Relaxed surfaces of YUPd6 (P4/mmm)

Miller indices refer to the conventional cell with roughly a = 4.1 Å, c = 8.2 Å. A slab's termination, or an adsorbate's site, needn't be the most stable one. Unless it was free, the lattice is the bulk crystal's, which may come from another functional.

A (001) slab (12 Pd, 2 U and 2 Y atoms, net moment 3.8 μB), relaxed in r2SCAN with the first 8 atoms held:
16
Lattice="4.1169 0 0 0 4.1169 0 0 0 29.7294" pbc="T T F"
U 0 0 11.805
Pd 2.058 2.058 11.805
Pd 2.058 0 13.829
Pd 0 2.058 13.829
Y 0 0 15.9
Pd 2.058 2.058 15.9
Pd 2.058 0 17.971
Pd 0 2.058 17.971
Y 0 0 7.651
Pd 2.058 2.058 7.869
Pd 2.058 0 9.762
Pd 0 2.058 9.762
U 0 0 20.044
Pd 2.058 2.058 19.956
Pd 2.058 0 21.903
Pd 0 2.058 21.903

A (112) slab (30 Pd, 5 U and 5 Y atoms, net moment 10.3 μB), relaxed in r2SCAN:
40
Lattice="5.8222 0 0 0 10.0487 0 0 0 24.9379" pbc="T T F"
U 2.911 1.673 7.662
Y 0 6.643 7.705
Pd 0 1.616 7.781
Pd 1.477 4.074 7.79
Pd 4.345 4.074 7.79
Pd 2.911 6.662 7.825
Pd 1.477 9.229 7.814
Pd 4.345 9.229 7.814
Pd 1.463 2.427 10.098
Pd 4.359 2.427 10.098
Pd 0 4.989 10.08
Y 2.911 4.967 10.088
Pd 1.439 7.509 10.112
Pd 4.383 7.509 10.112
U 0 10.006 10.075
Pd 2.911 10.024 10.113
Pd 1.45 0.764 12.461
Pd 4.372 0.764 12.461
Y 0 3.302 12.469
Pd 2.911 3.302 12.469
Pd 1.45 5.84 12.477
Pd 4.372 5.84 12.477
Pd 0 8.326 12.469
U 2.911 8.326 12.469
Pd 1.463 4.177 14.84
Pd 4.359 4.177 14.84
Pd 2.911 6.629 14.825
Pd 1.439 9.144 14.826
Pd 4.383 9.144 14.826
Pd 0 1.615 14.858
Y 2.911 1.637 14.85
U 0 6.647 14.863
Pd 1.477 2.531 17.148
Pd 4.345 2.531 17.148
Pd 1.477 7.424 17.123
Pd 4.345 7.424 17.123
Pd 2.911 9.991 17.113
Pd 0 4.989 17.157
Y 0 10.01 17.233
U 2.911 4.931 17.276

A (113) slab (72 Pd, 12 U and 12 Y atoms, net moment 24.5 μB), relaxed in r2SCAN:
96
Lattice="5.8222 0 0 0 23.9457 0 0 0 27.3682" pbc="T T F"
Y 0 23.939 7.826
Pd 2.911 0.238 7.941
Pd 1.443 2.557 8.311
Pd 4.379 2.557 8.311
Pd 1.433 14.558 8.391
Pd 4.389 14.558 8.391
U 2.911 4.999 8.676
U 0 16.929 8.655
Pd 0 4.92 8.78
Pd 2.911 16.924 8.771
Pd 1.416 19.281 9.239
Pd 4.406 19.281 9.239
Pd 1.476 7.304 9.257
Pd 4.346 7.304 9.257
Y 2.911 21.777 9.56
Y 0 9.832 9.663
Pd 0 21.813 9.663
Pd 2.911 9.814 9.785
Pd 1.464 12.309 10.217
Pd 4.358 12.309 10.217
Pd 1.437 0.312 10.25
Pd 4.385 0.312 10.25
U 0 2.809 10.693
Pd 2.911 2.811 10.728
U 2.911 14.78 10.716
Pd 0 14.751 10.761
Pd 1.467 5.225 11.207
Pd 4.355 5.225 11.207
Pd 1.448 17.199 11.193
Pd 4.375 17.199 11.193
Pd 0 7.737 11.676
Y 2.911 7.719 11.682
Y 0 19.689 11.673
Pd 2.911 19.707 11.659
Pd 1.445 10.198 12.197
Pd 4.377 10.198 12.197
Pd 1.479 22.171 12.172
Pd 4.343 22.171 12.172
U 0 12.624 12.635
Pd 0 0.687 12.684
U 2.911 0.682 12.732
Pd 2.911 12.614 12.716
Pd 1.45 3.113 13.191
Pd 4.372 3.113 13.191
Pd 1.468 15.081 13.183
Pd 4.354 15.081 13.183
Y 0 5.603 13.691
Pd 2.911 5.604 13.692
Pd 0 17.575 13.676
Y 2.911 17.575 13.677
Pd 1.443 8.097 14.185
Pd 4.379 8.097 14.185
Pd 1.461 20.065 14.177
Pd 4.361 20.065 14.177
U 0 22.496 14.636
Pd 0 10.564 14.653
U 2.911 10.554 14.733
Pd 2.911 22.491 14.684
Pd 1.432 1.007 15.196
Pd 4.391 1.007 15.196
Pd 1.466 12.98 15.171
Pd 4.356 12.98 15.171
Pd 0 3.471 15.709
Y 2.911 3.489 15.695
Pd 2.911 15.442 15.692
Y 0 15.459 15.687
Pd 1.463 5.98 16.176
Pd 4.359 5.98 16.176
Pd 1.444 17.953 16.161
Pd 4.378 17.953 16.161
Pd 2.911 8.427 16.607
Pd 0 20.367 16.64
U 0 8.398 16.652
U 2.911 20.369 16.675
Pd 1.474 22.866 17.118
Pd 4.348 22.866 17.118
Pd 1.447 10.869 17.151
Pd 4.375 10.869 17.151
Pd 0 13.365 17.584
Pd 2.911 1.365 17.705
Y 2.911 13.346 17.705
Y 0 1.402 17.808
Pd 1.495 3.898 18.129
Pd 4.327 3.898 18.129
Pd 1.435 15.874 18.111
Pd 4.387 15.874 18.111
Pd 0 6.255 18.598
Pd 2.911 18.258 18.588
U 2.911 6.249 18.713
U 0 18.179 18.692
Pd 1.478 8.621 18.977
Pd 4.344 8.621 18.977
Pd 1.468 20.621 19.057
Pd 4.355 20.621 19.057
Pd 0 22.94 19.427
Y 2.911 23.185 19.542

A (100) slab (18 Pd, 3 U and 3 Y atoms, net moment 7.1 μB), relaxed in r2SCAN with the first 8 atoms held:
24
Lattice="4.1169 0 0 0 8.1902 0 0 0 25.7122" pbc="T T F"
Y 0 0 11.827
Pd 2.058 2.071 11.827
U 0 4.095 11.827
Pd 2.058 6.119 11.827
Pd 2.058 0 13.885
Pd 0 2.071 13.885
Pd 2.058 4.095 13.885
Pd 0 6.119 13.885
U 0 4.095 7.604
Y 0 0 7.684
Pd 2.058 2.129 7.874
Pd 2.058 6.061 7.874
Pd 2.058 0 9.728
Pd 0 2.065 9.772
Pd 2.058 4.095 9.811
Pd 0 6.126 9.772
Pd 2.058 2.077 15.924
Pd 2.058 6.113 15.924
Y 0 0 15.97
U 0 4.095 16.043
Pd 2.058 0 17.87
Pd 0 2.099 17.882
Pd 2.058 4.095 17.927
Pd 0 6.091 17.882

A (111) slab (48 Pd, 8 U and 8 Y atoms, net moment 16.3 μB), relaxed in r2SCAN:
64
Lattice="5.8222 0 0 0 17.3844 0 0 0 26.3919" pbc="T T F"
Y 0 17.203 7.851
Pd 2.911 17.261 7.942
Pd 1.48 6.06 8.544
Pd 4.342 6.06 8.544
Pd 1.479 14.859 8.526
Pd 4.343 14.859 8.526
U 0 3.854 9.012
U 2.911 12.538 9.024
Pd 2.911 3.72 9.148
Pd 0 12.538 9.176
Pd 1.41 1.459 9.721
Pd 4.413 1.459 9.721
Pd 1.496 10.231 9.803
Pd 4.326 10.231 9.803
Y 0 7.744 10.373
Pd 2.911 7.745 10.394
Pd 0 16.39 10.508
Y 2.911 16.368 10.523
Pd 1.445 5.252 11.146
Pd 4.377 5.252 11.146
Pd 1.466 13.938 11.195
Pd 4.356 13.938 11.195
Pd 0 2.86 11.805
U 2.911 2.874 11.812
U 0 11.562 11.809
Pd 2.911 11.59 11.867
Pd 1.457 0.489 12.543
Pd 4.365 0.489 12.543
Pd 1.456 9.182 12.481
Pd 4.366 9.182 12.481
Pd 0 6.762 13.127
Y 2.911 6.767 13.123
Y 0 15.41 13.268
Pd 2.911 15.415 13.265
Pd 1.454 4.304 13.849
Pd 4.368 4.304 13.849
Pd 1.455 12.995 13.911
Pd 4.367 12.995 13.911
Pd 0 10.587 14.525
U 0 1.918 14.58
Pd 2.911 1.932 14.587
U 2.911 10.615 14.583
Pd 1.445 8.238 15.197
Pd 4.378 8.238 15.197
Pd 1.466 16.924 15.246
Pd 4.357 16.924 15.246
Y 0 5.809 15.869
Pd 2.911 5.786 15.884
Pd 0 14.432 15.998
Y 2.911 14.432 16.019
Pd 1.415 11.946 16.589
Pd 4.407 11.946 16.589
Pd 1.501 3.334 16.67
Pd 4.321 3.334 16.67
Pd 0 1.072 17.244
Pd 2.911 9.638 17.216
U 2.911 0.938 17.38
U 0 9.639 17.368
Pd 1.431 16.117 17.848
Pd 4.391 16.117 17.848
Pd 1.432 7.318 17.866
Pd 4.39 7.318 17.866
Pd 0 4.916 18.45
Y 2.911 4.974 18.541
